Relaxed structures from a DFT study of the etch step *MoOCl + *Cl → MoOCl2(g) (the Mo is an adatom, and takes Cl from the terrace) on Mo(110) with 5.4 Cl per nm² on its terrace

They can include metastable forms and reference structures, such as a clean host or a free molecule. Learned potentials proposed many of the starting structures, and made any amorphous part.

A slab (Cl7Mo65O), relaxed in r2SCAN+rVV10 with the first 32 atoms held:
73
Lattice="10.8912 0 0 -3.6304 10.2683 0 0 0 22.5" pbc="T T F"
Mo 0.908 1.284 6
Mo 3.63 1.284 6
Mo 6.353 1.284 6
Mo 9.076 1.284 6
Mo 0 3.851 6
Mo 2.723 3.851 6
Mo 5.446 3.851 6
Mo 8.168 3.851 6
Mo -0.908 6.418 6
Mo 1.815 6.418 6
Mo 4.538 6.418 6
Mo 7.261 6.418 6
Mo -1.815 8.985 6
Mo 0.908 8.985 6
Mo 3.63 8.985 6
Mo 6.353 8.985 6
Mo 0 0 8.223
Mo 2.723 0 8.223
Mo 5.446 0 8.223
Mo 8.168 0 8.223
Mo -0.908 2.567 8.223
Mo 1.815 2.567 8.223
Mo 4.538 2.567 8.223
Mo 7.261 2.567 8.223
Mo -1.815 5.134 8.223
Mo 0.908 5.134 8.223
Mo 3.63 5.134 8.223
Mo 6.353 5.134 8.223
Mo -2.723 7.701 8.223
Mo 0 7.701 8.223
Mo 2.723 7.701 8.223
Mo 5.446 7.701 8.223
Mo 2.698 3.787 10.334
Mo 8.155 3.871 10.448
Mo -0.896 6.412 10.423
Mo 4.556 6.449 10.418
Mo 6.38 8.992 10.42
Mo 0.9 1.282 10.45
Mo 3.654 1.264 10.466
Mo 6.35 1.292 10.464
Mo 9.074 1.284 10.471
Mo 5.45 3.839 10.479
Mo -0.024 3.857 10.458
Mo 1.786 6.43 10.456
Mo 7.267 6.421 10.47
Mo -1.8 8.987 10.477
Mo 0.915 8.984 10.46
Mo 3.635 8.981 10.495
Mo 3.505 5.021 12.418
Mo -2.664 7.698 12.548
Mo 2.748 0.012 12.561
Mo 8.23 0.007 12.554
Mo 1.82 2.528 12.573
Mo 9.957 2.571 12.553
Mo 0.895 5.1 12.572
Mo 5.471 0.035 12.693
Mo 4.484 2.616 12.714
Mo 7.279 2.573 12.695
Mo -1.791 5.166 12.691
Mo 6.322 5.185 12.668
Mo 0.041 7.675 12.699
Mo 2.824 7.686 12.704
Mo 5.509 7.761 12.733
Mo 7.235 10.241 12.726
O 4.078 7.504 14.287
Mo 4.455 5.575 14.405
Cl 0.372 1.789 14.531
Cl 7.061 0.788 14.573
Cl 7.623 4.309 14.581
Cl -0.176 5.939 14.625
Cl 7.186 8.537 14.636
Cl 0.261 9.439 14.576
Cl 4.402 3.255 15.228

A slab (Cl7Mo65O), relaxed in r2SCAN+rVV10 with the first 32 atoms held:
73
Lattice="10.8912 0 0 -3.6304 10.2683 0 0 0 22.5" pbc="T T F"
Mo 0.908 1.284 6
Mo 3.63 1.284 6
Mo 6.353 1.284 6
Mo 9.076 1.284 6
Mo 0 3.851 6
Mo 2.723 3.851 6
Mo 5.446 3.851 6
Mo 8.168 3.851 6
Mo -0.908 6.418 6
Mo 1.815 6.418 6
Mo 4.538 6.418 6
Mo 7.261 6.418 6
Mo -1.815 8.985 6
Mo 0.908 8.985 6
Mo 3.63 8.985 6
Mo 6.353 8.985 6
Mo 0 0 8.223
Mo 2.723 0 8.223
Mo 5.446 0 8.223
Mo 8.168 0 8.223
Mo -0.908 2.567 8.223
Mo 1.815 2.567 8.223
Mo 4.538 2.567 8.223
Mo 7.261 2.567 8.223
Mo -1.815 5.134 8.223
Mo 0.908 5.134 8.223
Mo 3.63 5.134 8.223
Mo 6.353 5.134 8.223
Mo -2.723 7.701 8.223
Mo 0 7.701 8.223
Mo 2.723 7.701 8.223
Mo 5.446 7.701 8.223
Mo 0 3.845 10.428
Mo 2.689 3.818 10.395
Mo 4.545 6.444 10.43
Mo 7.274 6.422 10.441
Mo -1.836 9.002 10.438
Mo 3.647 8.969 10.429
Mo 6.374 8.987 10.446
Mo 0.895 1.28 10.47
Mo 3.636 1.282 10.453
Mo 6.333 1.301 10.485
Mo 9.05 1.284 10.455
Mo 8.188 3.821 10.463
Mo 5.437 3.85 10.462
Mo -0.916 6.423 10.474
Mo 1.815 6.435 10.451
Mo 0.914 8.989 10.464
Mo 1.847 2.575 12.535
Mo 3.572 5.071 12.493
Mo -0.019 7.745 12.516
Mo 7.238 10.266 12.518
Mo 8.152 0.025 12.591
Mo 7.275 2.594 12.649
Mo -1.759 5.147 12.587
Mo 6.395 5.115 12.599
Mo 5.459 7.669 12.623
Mo 1.878 10.21 12.565
Mo 2.711 0 12.693
Mo -0.911 2.62 12.719
Mo 4.479 2.565 12.719
Mo 0.882 5.145 12.735
Mo 2.751 7.749 12.809
Mo 8.14 7.682 12.779
O 4.177 7.764 14.288
Mo 4.725 5.869 14.381
Cl 4.296 0.729 14.566
Cl 8.563 1.536 14.585
Cl 0.696 3.348 14.592
Cl 1.065 6.953 14.59
Cl -2.538 9.539 14.589
Cl 5.918 3.685 14.802
Cl 8.553 6.155 14.764

A slab (Cl7Mo65O), relaxed in r2SCAN+rVV10 with the first 32 atoms held:
73
Lattice="10.8912 0 0 -3.6304 10.2683 0 0 0 22.5" pbc="T T F"
Mo 0.908 1.284 6
Mo 3.63 1.284 6
Mo 6.353 1.284 6
Mo 9.076 1.284 6
Mo 0 3.851 6
Mo 2.723 3.851 6
Mo 5.446 3.851 6
Mo 8.168 3.851 6
Mo -0.908 6.418 6
Mo 1.815 6.418 6
Mo 4.538 6.418 6
Mo 7.261 6.418 6
Mo -1.815 8.985 6
Mo 0.908 8.985 6
Mo 3.63 8.985 6
Mo 6.353 8.985 6
Mo 0 0 8.223
Mo 2.723 0 8.223
Mo 5.446 0 8.223
Mo 8.168 0 8.223
Mo -0.908 2.567 8.223
Mo 1.815 2.567 8.223
Mo 4.538 2.567 8.223
Mo 7.261 2.567 8.223
Mo -1.815 5.134 8.223
Mo 0.908 5.134 8.223
Mo 3.63 5.134 8.223
Mo 6.353 5.134 8.223
Mo -2.723 7.701 8.223
Mo 0 7.701 8.223
Mo 2.723 7.701 8.223
Mo 5.446 7.701 8.223
Mo 3.648 1.287 10.428
Mo 9.054 1.303 10.438
Mo 2.705 3.847 10.412
Mo 0.002 3.863 10.431
Mo -0.925 6.404 10.436
Mo 1.81 6.437 10.449
Mo 4.542 6.418 10.44
Mo 7.282 6.403 10.43
Mo 6.372 9.007 10.404
Mo 0.903 1.3 10.455
Mo 6.363 1.277 10.515
Mo 5.447 3.837 10.467
Mo 8.158 3.814 10.459
Mo -1.801 8.968 10.481
Mo 0.909 8.972 10.454
Mo 3.617 8.992 10.49
Mo 10.855 0.032 12.524
Mo 9.054 5.155 12.544
Mo 5.566 7.69 12.529
Mo 2.682 0.026 12.613
Mo 1.881 2.564 12.563
Mo 4.44 2.613 12.576
Mo 0.936 5.122 12.588
Mo 3.659 5.214 12.633
Mo 5.272 0.025 12.7
Mo 7.253 2.507 12.709
Mo 9.941 2.578 12.677
Mo 6.387 5.085 12.706
Mo 0.086 7.621 12.681
Mo -2.701 7.748 12.695
Mo 2.716 7.717 12.728
Mo 4.601 10.178 12.675
O 4.275 8.416 13.969
Mo 4.823 6.444 14.448
Cl 0.672 3.476 14.529
Cl 8.659 1.611 14.62
Cl 5.483 1.74 14.584
Cl -1.44 6.575 14.55
Cl 1.37 8.584 14.638
Cl -2.454 9.674 14.582
Cl 6.4 4.9 15.297

A slab (Cl5Mo64), relaxed in r2SCAN+rVV10 with the first 32 atoms held:
69
Lattice="10.8912 0 0 -3.6304 10.2683 0 0 0 22.5" pbc="T T F"
Mo 0.908 1.284 6
Mo 3.63 1.284 6
Mo 6.353 1.284 6
Mo 9.076 1.284 6
Mo 0 3.851 6
Mo 2.723 3.851 6
Mo 5.446 3.851 6
Mo 8.168 3.851 6
Mo -0.908 6.418 6
Mo 1.815 6.418 6
Mo 4.538 6.418 6
Mo 7.261 6.418 6
Mo -1.815 8.985 6
Mo 0.908 8.985 6
Mo 3.63 8.985 6
Mo 6.353 8.985 6
Mo 0 0 8.223
Mo 2.723 0 8.223
Mo 5.446 0 8.223
Mo 8.168 0 8.223
Mo -0.908 2.567 8.223
Mo 1.815 2.567 8.223
Mo 4.538 2.567 8.223
Mo 7.261 2.567 8.223
Mo -1.815 5.134 8.223
Mo 0.908 5.134 8.223
Mo 3.63 5.134 8.223
Mo 6.353 5.134 8.223
Mo -2.723 7.701 8.223
Mo 0 7.701 8.223
Mo 2.723 7.701 8.223
Mo 5.446 7.701 8.223
Mo 3.644 1.29 10.445
Mo 9.056 1.279 10.436
Mo 8.169 3.82 10.446
Mo 0.005 3.855 10.447
Mo 5.449 3.865 10.426
Mo 1.821 6.434 10.432
Mo 7.269 6.409 10.448
Mo 3.63 8.971 10.428
Mo 0.907 1.286 10.46
Mo 6.35 1.281 10.477
Mo 2.726 3.855 10.454
Mo -0.912 6.423 10.464
Mo 4.541 6.419 10.451
Mo -1.819 8.974 10.489
Mo 0.902 9.002 10.467
Mo 6.359 8.972 10.461
Mo 10.86 0.044 12.538
Mo 1.834 2.545 12.571
Mo 4.517 2.582 12.63
Mo 7.21 2.632 12.571
Mo 0.943 5.093 12.624
Mo 3.653 5.122 12.565
Mo 6.355 5.149 12.587
Mo 9.028 5.189 12.558
Mo 0.072 7.591 12.594
Mo 2.705 7.694 12.592
Mo 5.456 7.705 12.566
Mo 1.876 10.197 12.584
Mo 4.557 10.253 12.634
Mo 2.714 0.042 12.701
Mo -0.899 2.579 12.7
Mo 8.147 7.722 12.76
Cl 4.348 0.911 14.548
Cl 8.396 1.663 14.536
Cl 0.659 3.446 14.575
Cl -1.298 6.619 14.564
Cl -2.528 9.597 14.581

A slab (Cl7Mo65O), relaxed in r2SCAN+rVV10 with the first 32 atoms held:
73
Lattice="10.8912 0 0 -3.6304 10.2683 0 0 0 22.5" pbc="T T F"
Mo 0.908 1.284 6
Mo 3.63 1.284 6
Mo 6.353 1.284 6
Mo 9.076 1.284 6
Mo 0 3.851 6
Mo 2.723 3.851 6
Mo 5.446 3.851 6
Mo 8.168 3.851 6
Mo -0.908 6.418 6
Mo 1.815 6.418 6
Mo 4.538 6.418 6
Mo 7.261 6.418 6
Mo -1.815 8.985 6
Mo 0.908 8.985 6
Mo 3.63 8.985 6
Mo 6.353 8.985 6
Mo 0 0 8.223
Mo 2.723 0 8.223
Mo 5.446 0 8.223
Mo 8.168 0 8.223
Mo -0.908 2.567 8.223
Mo 1.815 2.567 8.223
Mo 4.538 2.567 8.223
Mo 7.261 2.567 8.223
Mo -1.815 5.134 8.223
Mo 0.908 5.134 8.223
Mo 3.63 5.134 8.223
Mo 6.353 5.134 8.223
Mo -2.723 7.701 8.223
Mo 0 7.701 8.223
Mo 2.723 7.701 8.223
Mo 5.446 7.701 8.223
Mo 6.344 1.29 10.449
Mo 9.078 1.29 10.431
Mo 5.439 3.849 10.449
Mo 2.727 3.854 10.428
Mo 7.253 6.456 10.413
Mo 3.653 8.985 10.433
Mo 0.902 1.273 10.46
Mo 3.605 1.26 10.452
Mo 0.002 3.837 10.461
Mo 8.188 3.852 10.455
Mo -0.879 6.403 10.466
Mo 1.822 6.407 10.461
Mo 4.528 6.424 10.479
Mo -1.846 9.001 10.457
Mo 0.888 8.982 10.456
Mo 6.329 8.98 10.459
Mo 5.462 0.004 12.534
Mo 10.803 0.013 12.634
Mo 1.815 2.643 12.568
Mo 9.969 2.551 12.62
Mo 6.434 5.137 12.562
Mo 9.024 5.176 12.596
Mo -2.648 7.636 12.56
Mo -0.096 7.785 12.597
Mo 2.677 7.779 12.62
Mo 4.491 10.243 12.583
Mo 2.747 0.021 12.686
Mo 7.286 2.516 12.692
Mo 4.54 2.619 12.698
Mo 1.016 5.094 12.69
Mo 3.632 5.139 12.687
Mo 5.386 7.671 12.807
O 5.049 5.829 14.028
Cl 1.23 1.169 14.517
Mo 5.717 3.924 14.476
Cl -0.693 4.203 14.545
Cl 1.162 6.925 14.522
Cl 4.36 0.685 14.595
Cl 7.129 8.431 14.561
Cl 3.975 8.798 14.613
Cl 7.293 2.335 15.259

A slab (Cl7Mo65O), relaxed in r2SCAN+rVV10 with the first 32 atoms held:
73
Lattice="10.8912 0 0 -3.6304 10.2683 0 0 0 22.5" pbc="T T F"
Mo 0.908 1.284 6
Mo 3.63 1.284 6
Mo 6.353 1.284 6
Mo 9.076 1.284 6
Mo 0 3.851 6
Mo 2.723 3.851 6
Mo 5.446 3.851 6
Mo 8.168 3.851 6
Mo -0.908 6.418 6
Mo 1.815 6.418 6
Mo 4.538 6.418 6
Mo 7.261 6.418 6
Mo -1.815 8.985 6
Mo 0.908 8.985 6
Mo 3.63 8.985 6
Mo 6.353 8.985 6
Mo 0 0 8.223
Mo 2.723 0 8.223
Mo 5.446 0 8.223
Mo 8.168 0 8.223
Mo -0.908 2.567 8.223
Mo 1.815 2.567 8.223
Mo 4.538 2.567 8.223
Mo 7.261 2.567 8.223
Mo -1.815 5.134 8.223
Mo 0.908 5.134 8.223
Mo 3.63 5.134 8.223
Mo 6.353 5.134 8.223
Mo -2.723 7.701 8.223
Mo 0 7.701 8.223
Mo 2.723 7.701 8.223
Mo 5.446 7.701 8.223
Mo 3.615 1.267 10.439
Mo 9.077 1.28 10.431
Mo -0.006 3.846 10.436
Mo 5.434 3.834 10.443
Mo 4.531 6.414 10.441
Mo 7.286 6.456 10.41
Mo 0.899 1.296 10.456
Mo 6.351 1.276 10.454
Mo 2.719 3.866 10.453
Mo 8.166 3.861 10.45
Mo -0.887 6.413 10.473
Mo 1.834 6.405 10.465
Mo -1.828 9.006 10.479
Mo 0.923 8.973 10.479
Mo 3.642 8.981 10.457
Mo 6.343 8.994 10.458
Mo 8.151 0.006 12.582
Mo 5.372 0.067 12.62
Mo 1.773 2.544 12.55
Mo 4.568 2.529 12.599
Mo 9.958 2.585 12.585
Mo 6.393 5.174 12.569
Mo 9.033 5.176 12.615
Mo -2.646 7.644 12.609
Mo 5.451 7.689 12.611
Mo -0.08 7.758 12.622
Mo -0.815 10.219 12.625
Mo 10.801 0.056 12.696
Mo 7.266 2.562 12.694
Mo 0.933 5.041 12.654
Mo 3.62 5.087 12.691
Mo 2.843 7.643 12.663
O 3.97 3.822 14.283
Cl 1.573 0.969 14.521
Cl -0.645 4.164 14.544
Cl 1.235 6.824 14.497
Cl 6.885 8.497 14.522
Cl 3.109 9.506 14.529
Mo 5.793 4.1 14.642
Cl 7.468 2.479 15.177
Cl 6.383 5.415 16.439

A slab (Cl7Mo65O), relaxed in r2SCAN+rVV10 with the first 32 atoms held:
73
Lattice="10.8912 0 0 -3.6304 10.2683 0 0 0 22.5" pbc="T T F"
Mo 0.908 1.284 6
Mo 3.63 1.284 6
Mo 6.353 1.284 6
Mo 9.076 1.284 6
Mo 0 3.851 6
Mo 2.723 3.851 6
Mo 5.446 3.851 6
Mo 8.168 3.851 6
Mo -0.908 6.418 6
Mo 1.815 6.418 6
Mo 4.538 6.418 6
Mo 7.261 6.418 6
Mo -1.815 8.985 6
Mo 0.908 8.985 6
Mo 3.63 8.985 6
Mo 6.353 8.985 6
Mo 0 0 8.223
Mo 2.723 0 8.223
Mo 5.446 0 8.223
Mo 8.168 0 8.223
Mo -0.908 2.567 8.223
Mo 1.815 2.567 8.223
Mo 4.538 2.567 8.223
Mo 7.261 2.567 8.223
Mo -1.815 5.134 8.223
Mo 0.908 5.134 8.223
Mo 3.63 5.134 8.223
Mo 6.353 5.134 8.223
Mo -2.723 7.701 8.223
Mo 0 7.701 8.223
Mo 2.723 7.701 8.223
Mo 5.446 7.701 8.223
Mo 3.614 1.267 10.439
Mo 9.078 1.28 10.432
Mo -0.006 3.845 10.436
Mo 5.435 3.835 10.442
Mo 4.532 6.413 10.441
Mo 7.286 6.455 10.411
Mo 0.899 1.296 10.457
Mo 6.353 1.276 10.454
Mo 2.719 3.866 10.452
Mo 8.166 3.86 10.452
Mo -0.887 6.413 10.473
Mo 1.834 6.405 10.465
Mo -1.829 9.006 10.479
Mo 0.923 8.973 10.479
Mo 3.642 8.981 10.458
Mo 6.343 8.994 10.459
Mo 8.152 0.008 12.586
Mo 5.372 0.066 12.62
Mo 1.773 2.545 12.551
Mo 4.57 2.529 12.598
Mo 9.96 2.585 12.586
Mo 6.392 5.173 12.573
Mo 9.034 5.175 12.615
Mo -2.646 7.643 12.609
Mo 5.452 7.688 12.61
Mo -0.08 7.759 12.621
Mo -0.814 10.219 12.625
Mo 10.801 0.056 12.698
Mo 7.269 2.561 12.693
Mo 0.932 5.041 12.652
Mo 3.62 5.089 12.688
Mo 2.844 7.645 12.663
O 3.961 3.818 14.279
Cl 1.574 0.969 14.521
Cl -0.645 4.164 14.545
Cl 1.235 6.825 14.496
Cl 6.886 8.499 14.521
Cl 3.11 9.508 14.53
Mo 5.784 4.098 14.642
Cl 7.463 2.486 15.179
Cl 6.327 5.418 16.45
